Relaxed structures from a DFT study of AlMe2Cl adsorbed on fluorinated monoclinic ZrO2(001), with 7.5 bridging F per nm²

They can include metastable forms and reference structures, such as a clean host or a free molecule. Learned potentials proposed many of the starting structures, and made any amorphous part.

A slab (AlC2ClF16H6O56Zr32), relaxed in r2SCAN+rVV10 with the first 28 atoms held:
114
Lattice="10.2553 0 0 0 10.4642 0 0 0 31" pbc="T T F"
F 4.083 1.177 5
F 9.21 1.177 5.001
F 4.082 6.41 5.001
F 9.21 6.41 5
O 4.286 3.775 5.25
O 9.414 3.775 5.249
O 4.287 9.007 5.25
O 9.413 9.007 5.25
F 1.43 0.992 5.605
F 6.557 0.99 5.606
F 1.429 6.222 5.605
F 6.558 6.223 5.606
Zr 3.063 4.962 6.159
Zr 8.192 4.962 6.159
Zr 3.063 10.194 6.159
Zr 8.191 10.194 6.16
Zr 0.015 2.413 6.381
Zr 5.142 2.413 6.381
Zr 0.015 7.645 6.381
Zr 5.143 7.645 6.382
O 1.687 3.578 6.772
O 6.816 3.578 6.772
O 1.687 8.81 6.772
O 6.815 8.811 6.773
O 3.662 1.249 7.48
O 8.789 1.249 7.48
O 3.662 6.481 7.479
O 8.79 6.48 7.48
O 4.071 3.919 7.793
O 9.201 3.917 7.79
O 4.075 9.152 7.794
O 9.197 9.153 7.8
O 0.887 1.603 8.284
O 6.021 1.6 8.281
O 0.893 6.833 8.278
O 6.017 6.835 8.279
Zr 2.493 2.799 8.699
Zr 7.624 2.801 8.703
Zr 2.495 8.034 8.701
Zr 7.616 8.038 8.706
Zr 4.777 0.224 9.139
Zr 9.891 0.228 9.14
Zr 4.76 5.462 9.13
Zr 9.895 5.458 9.128
O 1.286 4.24 9.492
O 6.413 4.244 9.487
O 1.294 9.488 9.478
O 6.425 9.483 9.507
O 3.2 1.333 10.089
O 8.317 1.333 10.113
O 3.195 6.565 10.086
O 8.323 6.565 10.081
O 3.646 3.884 10.385
O 8.782 3.875 10.374
O 3.662 9.113 10.381
O 8.784 9.119 10.398
O 0.424 0.956 11.001
O 5.56 0.966 11.002
O 0.422 6.187 10.985
O 5.564 6.204 10.976
Zr 2.077 4.979 11.343
Zr 7.225 5.001 11.318
Zr 2.092 10.213 11.337
Zr 7.233 10.232 11.376
Zr 4.325 2.411 11.765
Zr 9.474 2.412 11.789
Zr 4.362 7.652 11.767
Zr 9.488 7.66 11.771
O 0.886 8.785 12.134
O 0.833 3.591 12.188
O 5.95 3.617 12.171
O 6.003 8.815 12.173
O 2.744 1.29 12.694
O 2.779 6.521 12.682
O 7.899 6.548 12.68
O 7.874 1.325 12.767
O 8.316 3.992 12.943
O 3.187 3.96 12.988
O 3.221 9.2 12.973
O 8.367 9.242 13.018
O 5.105 1.689 13.694
O 10.232 1.675 13.736
O 0.024 6.882 13.701
O 5.141 6.896 13.712
Zr 6.789 2.829 14.006
Zr 1.698 2.786 14.109
Zr 1.73 8.003 14.058
Zr 6.847 8.016 14.071
Zr 3.774 0.257 14.329
Zr 3.776 5.49 14.323
Zr 8.914 5.495 14.308
Zr 8.929 0.278 14.457
F 0.337 9.454 14.697
F 0.317 4.259 14.838
F 5.452 4.266 14.831
F 5.455 9.495 14.793
O 2.557 1.438 15.248
O 7.668 6.635 15.23
O 2.55 6.659 15.24
O 7.432 1.402 15.326
F 7.934 3.959 15.387
F 2.791 4.021 15.471
F 2.779 9.248 15.45
F 7.899 9.207 15.472
Cl 9.732 0.759 16.918
Al 7.518 1.368 17.186
H 6.601 9.413 17.547
H 5.314 0.15 17.591
H 6.573 3.693 17.757
H 8.319 3.717 17.933
C 6.358 10.423 17.875
C 7.434 3.097 18.08
H 6.365 10.428 18.969
H 7.315 2.938 19.156

A slab (AlC2ClF16H6O56Zr32), relaxed in r2SCAN+rVV10 with the first 28 atoms held:
114
Lattice="10.2553 0 0 0 10.4642 0 0 0 31" pbc="T T F"
F 4.083 1.177 5
F 9.21 1.177 5.001
F 4.082 6.41 5.001
F 9.21 6.41 5
O 4.286 3.775 5.25
O 9.414 3.775 5.249
O 4.287 9.007 5.25
O 9.413 9.007 5.25
F 1.43 0.992 5.605
F 6.557 0.99 5.606
F 1.429 6.222 5.605
F 6.558 6.223 5.606
Zr 3.063 4.962 6.159
Zr 8.192 4.962 6.159
Zr 3.063 10.194 6.159
Zr 8.191 10.194 6.16
Zr 0.015 2.413 6.381
Zr 5.142 2.413 6.381
Zr 0.015 7.645 6.381
Zr 5.143 7.645 6.382
O 1.687 3.578 6.772
O 6.816 3.578 6.772
O 1.687 8.81 6.772
O 6.815 8.811 6.773
O 3.662 1.249 7.48
O 8.789 1.249 7.48
O 3.662 6.481 7.479
O 8.79 6.48 7.48
O 4.072 3.917 7.79
O 9.2 3.919 7.793
O 4.069 9.153 7.799
O 9.204 9.151 7.794
O 0.895 1.599 8.28
O 6.014 1.604 8.283
O 0.89 6.835 8.277
O 6.021 6.834 8.278
Zr 2.497 2.801 8.703
Zr 7.621 2.799 8.698
Zr 2.488 8.038 8.706
Zr 7.623 8.034 8.7
Zr 4.764 0.228 9.139
Zr 9.905 0.225 9.138
Zr 4.767 5.458 9.127
Zr 9.888 5.461 9.13
O 1.285 4.243 9.487
O 6.413 4.241 9.49
O 1.298 9.483 9.506
O 6.422 9.489 9.477
O 3.19 1.333 10.112
O 8.328 1.334 10.088
O 3.195 6.566 10.08
O 8.323 6.565 10.085
O 3.654 3.876 10.373
O 8.774 3.884 10.383
O 3.656 9.12 10.397
O 8.79 9.113 10.379
O 0.433 0.966 11.001
O 5.553 0.957 10.998
O 0.436 6.204 10.975
O 5.55 6.188 10.983
Zr 2.098 5 11.318
Zr 7.205 4.981 11.341
Zr 7.219 10.213 11.335
Zr 2.105 10.232 11.374
Zr 4.347 2.413 11.787
Zr 9.453 2.412 11.763
Zr 4.36 7.661 11.769
Zr 9.491 7.652 11.766
O 6.013 8.786 12.132
O 0.823 3.617 12.17
O 5.961 3.592 12.185
O 0.876 8.815 12.172
O 7.872 1.291 12.69
O 2.771 6.548 12.678
O 7.908 6.522 12.681
O 2.746 1.326 12.767
O 3.188 3.991 12.941
O 8.315 3.961 12.986
O 3.24 9.242 13.016
O 8.348 9.201 12.97
O 5.106 1.675 13.729
O 10.233 1.689 13.692
O 0.015 6.897 13.711
O 5.153 6.881 13.698
Zr 1.662 2.827 14.007
Zr 6.826 2.787 14.107
Zr 1.721 8.018 14.071
Zr 6.858 8.003 14.055
Zr 8.901 0.258 14.323
Zr 3.786 5.495 14.305
Zr 8.905 5.491 14.321
Zr 3.803 0.28 14.453
F 5.463 9.45 14.695
F 0.325 4.267 14.828
F 5.445 4.259 14.836
F 0.326 9.497 14.788
O 7.684 1.439 15.244
O 2.542 6.636 15.228
O 7.679 6.659 15.237
O 2.304 1.397 15.328
F 2.808 3.958 15.385
F 7.907 9.249 15.447
F 7.919 4.021 15.468
F 2.771 9.21 15.471
Cl 4.636 0.796 16.898
Al 2.412 1.358 17.19
H 0.371 10.265 17.438
H 1.415 3.667 17.743
H 1.837 9.37 17.79
H 3.159 3.728 17.915
C 1.358 10.344 17.909
C 2.287 3.091 18.07
H 1.173 0.033 18.977
H 2.171 2.938 19.148

A slab (AlC2ClF16H6O56Zr32), relaxed in r2SCAN+rVV10 with the first 28 atoms held:
114
Lattice="10.2553 0 0 0 10.4642 0 0 0 31" pbc="T T F"
F 4.083 1.177 5
F 9.21 1.177 5.001
F 4.082 6.41 5.001
F 9.21 6.41 5
O 4.286 3.775 5.25
O 9.414 3.775 5.249
O 4.287 9.007 5.25
O 9.413 9.007 5.25
F 1.43 0.992 5.605
F 6.557 0.99 5.606
F 1.429 6.222 5.605
F 6.558 6.223 5.606
Zr 3.063 4.962 6.159
Zr 8.192 4.962 6.159
Zr 3.063 10.194 6.159
Zr 8.191 10.194 6.16
Zr 0.015 2.413 6.381
Zr 5.142 2.413 6.381
Zr 0.015 7.645 6.381
Zr 5.143 7.645 6.382
O 1.687 3.578 6.772
O 6.816 3.578 6.772
O 1.687 8.81 6.772
O 6.815 8.811 6.773
O 3.662 1.249 7.48
O 8.789 1.249 7.48
O 3.662 6.481 7.479
O 8.79 6.48 7.48
O 4.072 3.919 7.79
O 9.2 3.918 7.792
O 4.074 9.153 7.796
O 9.197 9.152 7.8
O 0.89 1.602 8.281
O 6.017 1.602 8.287
O 0.891 6.833 8.278
O 6.018 6.836 8.278
Zr 2.496 2.797 8.699
Zr 7.622 2.802 8.702
Zr 2.494 8.034 8.7
Zr 7.616 8.04 8.71
Zr 4.776 0.223 9.146
Zr 9.893 0.228 9.135
Zr 4.766 5.458 9.126
Zr 9.888 5.461 9.13
O 1.283 4.239 9.488
O 6.415 4.245 9.489
O 1.296 9.49 9.481
O 6.423 9.482 9.508
O 3.194 1.332 10.106
O 8.322 1.333 10.095
O 3.196 6.561 10.078
O 8.32 6.568 10.088
O 3.651 3.878 10.372
O 8.777 3.879 10.383
O 3.658 9.111 10.383
O 8.787 9.121 10.403
O 0.428 0.96 10.997
O 5.552 0.957 11.014
O 0.423 6.191 10.978
O 5.562 6.201 10.979
Zr 2.088 4.997 11.318
Zr 7.216 4.986 11.339
Zr 2.085 10.215 11.337
Zr 7.242 10.234 11.383
Zr 4.337 2.417 11.775
Zr 9.456 2.405 11.778
Zr 4.379 7.66 11.763
Zr 9.477 7.654 11.776
O 0.895 8.768 12.125
O 0.833 3.603 12.186
O 5.948 3.6 12.169
O 6.001 8.828 12.184
O 2.723 1.302 12.746
O 7.888 1.323 12.709
O 2.792 6.535 12.668
O 7.889 6.54 12.69
O 3.184 3.978 12.949
O 8.314 3.981 12.969
O 3.23 9.224 12.975
O 8.362 9.23 13.033
O 5.064 1.689 13.734
O 10.242 1.692 13.719
O 0.023 6.855 13.691
O 5.145 6.914 13.713
Zr 1.663 2.831 14.027
Zr 1.719 7.975 14.042
Zr 6.811 2.79 14.075
Zr 6.859 8.035 14.086
Zr 3.767 0.239 14.332
Zr 3.8 5.493 14.302
Zr 8.893 5.487 14.323
Zr 8.916 0.297 14.497
F 0.342 9.396 14.691
F 0.338 4.275 14.821
F 5.46 4.276 14.836
F 5.422 9.511 14.802
O 7.483 1.385 15.228
O 2.552 6.627 15.227
O 7.665 6.651 15.241
O 2.457 1.403 15.347
F 2.827 3.965 15.397
F 7.945 3.976 15.448
F 2.775 9.223 15.434
F 7.872 9.224 15.508
Cl 9.991 0.783 16.868
Al 1.955 1.347 17.14
H 1.129 3.808 17.401
H 4.054 10.39 17.674
C 1.768 3.111 17.947
H 2.611 9.447 17.986
H 2.733 3.605 18.095
C 3.025 10.455 18.05
H 1.319 2.98 18.938
H 3.113 0.248 19.11

A slab (AlC2ClF16H6O56Zr32), relaxed in r2SCAN+rVV10 with the first 28 atoms held:
114
Lattice="10.2553 0 0 0 10.4642 0 0 0 31" pbc="T T F"
F 4.083 1.177 5
F 9.21 1.177 5.001
F 4.082 6.41 5.001
F 9.21 6.41 5
O 4.286 3.775 5.25
O 9.414 3.775 5.249
O 4.287 9.007 5.25
O 9.413 9.007 5.25
F 1.43 0.992 5.605
F 6.557 0.99 5.606
F 1.429 6.222 5.605
F 6.558 6.223 5.606
Zr 3.063 4.962 6.159
Zr 8.192 4.962 6.159
Zr 3.063 10.194 6.159
Zr 8.191 10.194 6.16
Zr 0.015 2.413 6.381
Zr 5.142 2.413 6.381
Zr 0.015 7.645 6.381
Zr 5.143 7.645 6.382
O 1.687 3.578 6.772
O 6.816 3.578 6.772
O 1.687 8.81 6.772
O 6.815 8.811 6.773
O 3.662 1.249 7.48
O 8.789 1.249 7.48
O 3.662 6.481 7.479
O 8.79 6.48 7.48
O 4.071 3.919 7.793
O 9.201 3.917 7.791
O 4.075 9.152 7.794
O 9.198 9.153 7.8
O 0.886 1.604 8.285
O 6.02 1.601 8.283
O 0.893 6.833 8.278
O 6.017 6.836 8.278
Zr 2.494 2.798 8.699
Zr 7.625 2.8 8.703
Zr 2.494 8.035 8.701
Zr 7.616 8.039 8.706
Zr 4.777 0.224 9.139
Zr 9.892 0.228 9.142
Zr 4.761 5.461 9.129
Zr 9.895 5.458 9.127
O 1.285 4.24 9.491
O 6.415 4.245 9.485
O 1.295 9.491 9.479
O 6.427 9.486 9.503
O 3.199 1.333 10.091
O 8.317 1.332 10.112
O 3.194 6.564 10.085
O 8.323 6.565 10.081
O 3.646 3.881 10.382
O 8.782 3.872 10.377
O 3.661 9.112 10.381
O 8.784 9.119 10.399
O 0.422 0.956 11.007
O 5.559 0.964 11.005
O 0.422 6.187 10.982
O 5.563 6.203 10.973
Zr 2.076 4.98 11.339
Zr 7.226 5.002 11.316
Zr 2.094 10.215 11.34
Zr 7.235 10.232 11.378
Zr 4.326 2.41 11.765
Zr 9.466 2.408 11.793
Zr 4.363 7.652 11.764
Zr 9.488 7.661 11.771
O 0.887 8.785 12.132
O 0.828 3.591 12.189
O 5.948 3.619 12.168
O 6.007 8.807 12.162
O 2.746 1.295 12.699
O 2.777 6.525 12.68
O 7.899 6.544 12.678
O 7.87 1.32 12.763
O 8.315 3.988 12.947
O 3.186 3.965 12.981
O 3.223 9.209 12.977
O 8.368 9.238 13.021
O 5.104 1.691 13.704
O 0.03 6.877 13.695
O 5.139 6.889 13.705
O 10.23 1.673 13.758
Zr 6.783 2.842 14.005
Zr 1.696 2.795 14.096
Zr 1.736 8 14.05
Zr 6.839 8.019 14.067
Zr 3.767 0.265 14.347
Zr 3.773 5.492 14.321
Zr 8.912 5.501 14.307
Zr 8.931 0.268 14.47
F 0.331 9.435 14.698
F 0.298 4.245 14.85
F 5.431 4.262 14.831
F 5.432 9.486 14.763
O 2.549 6.659 15.24
O 7.684 6.657 15.229
O 2.519 1.436 15.252
O 7.501 1.461 15.316
F 7.886 4.004 15.393
F 2.776 4.021 15.463
F 7.843 9.225 15.463
F 2.761 9.25 15.453
H 0.379 0.789 16.451
C 9.707 0.423 16.912
H 9.778 9.802 16.988
Al 7.881 1.363 17.105
H 8.982 3.583 17.797
Cl 6.315 0.113 17.871
H 9.845 0.777 17.946
H 7.237 3.689 18.003
C 8.094 3.018 18.097
H 8.2 2.788 19.162
